Relaxed structures from a DFT study of the 180° domain wall on (100) in tetragonal PbTiO3

They can include metastable forms and reference structures, such as a clean host or a free molecule. Learned potentials proposed many of the starting structures, and made any amorphous part.

The unit cell (3 O, 1 Pb and 1 Ti atoms), relaxed in r2SCAN+rVV10:
5
Lattice="3.9524 0 0 0 3.9524 0 0 0 4.0439" pbc="T T T"
Pb 0 0 0.233
O 1.976 0 1.804
O 0 1.976 1.804
Ti 1.976 1.976 2.085
O 1.976 1.976 3.86

The unit cell (3 O, 1 Pb and 1 Ti atoms), relaxed in r2SCAN:
5
Lattice="3.9188 0 0 0 3.9188 0 0 0 4.2294" pbc="T T T"
Pb 0 0 0.311
O 1.959 0 1.86
O 0 1.959 1.86
Ti 1.959 1.959 2.226
O 1.959 1.959 3.977

The unit cell (3 O, 1 Pb and 1 Ti atoms), relaxed in PBEsol:
5
Lattice="3.9345 0 0 0 3.9345 0 0 0 4.0633" pbc="T T T"
Pb 0 0 0.234
O 1.967 0 1.812
O 0 1.967 1.812
Ti 1.967 1.967 2.099
O 1.967 1.967 3.876
